Relaxed crystal structures

Ga2Sb2Te5 (P-3m1), relaxed in r2SCAN+rVV10:
{"group": "P-3m1", "cell": {"a": 4.19, "c": 18.89}, "sites": [["Te", "1a", 0, 0, 0], ["Sb", "2d", "1/3", "2/3", 0.1071], ["Te", "2d", "2/3", "1/3", 0.1988], ["Te", "2d", "1/3", "2/3", 0.3727], ["Ga", "2c", 0, 0, 0.436]]}

Ga2As2Te5 (P-3m1), relaxed in r2SCAN+rVV10:
{"group": "P-3m1", "cell": {"a": 4.061, "c": 18.472}, "sites": [["Te", "1a", 0, 0, 0], ["As", "2d", "1/3", "2/3", 0.0999], ["Te", "2d", "2/3", "1/3", 0.1855], ["Te", "2d", "1/3", "2/3", 0.3665], ["Ga", "2c", 0, 0, 0.4346]]}

Ga2Sb2Te5 (R3m), relaxed in r2SCAN+rVV10:
{"group": "R3m", "cell": {"a": 4.178, "c": 57.164}, "sites": [["Te", "3a", 0, 0, 0], ["Sb", "3a", 0, 0, 0.3688], ["Te", "3a", 0, 0, 0.7325], ["Te", "3a", 0, 0, 0.4569], ["Ga", "3a", 0, 0, 0.1447], ["Ga", "3a", 0, 0, 0.1873], ["Te", "3a", 0, 0, 0.5418], ["Te", "3a", 0, 0, 0.2675], ["Sb", "3a", 0, 0, 0.6312]]}

Ga2Sb2Te5 (P3m1), relaxed in r2SCAN+rVV10:
{"group": "P3m1", "cell": {"a": 4.186, "c": 18.955}, "sites": [["Te", "1a", 0, 0, 0], ["Sb", "1b", "1/3", "2/3", 0.1064], ["Te", "1c", "2/3", "1/3", 0.1978], ["Te", "1a", 0, 0, 0.3699], ["Ga", "1b", "1/3", "2/3", 0.4334], ["Ga", "1b", "1/3", "2/3", 0.5619], ["Te", "1a", 0, 0, 0.6256], ["Te", "1b", "1/3", "2/3", 0.8021], ["Sb", "1c", "2/3", "1/3", 0.8934]]}

GaGe2Te3 (P3m1), relaxed in r2SCAN+rVV10:
{"group": "P3m1", "cell": {"a": 4.108, "c": 23.549}, "sites": [["Te", "1a", 0, 0, 0], ["Ge", "1b", "1/3", "2/3", 0.0609], ["Te", "1c", "2/3", "1/3", 0.1576], ["Ge", "1a", 0, 0, 0.2189], ["Te", "1b", "1/3", "2/3", 0.3154], ["Ge", "1c", "2/3", "1/3", 0.3768], ["Te", "1a", 0, 0, 0.4739], ["Ge", "1b", "1/3", "2/3", 0.5361], ["Te", "1c", "2/3", "1/3", 0.6519], ["Ga", "1b", "1/3", "2/3", 0.7059], ["Ga", "1b", "1/3", "2/3", 0.8093], ["Te", "1c", "2/3", "1/3", 0.8613]]}
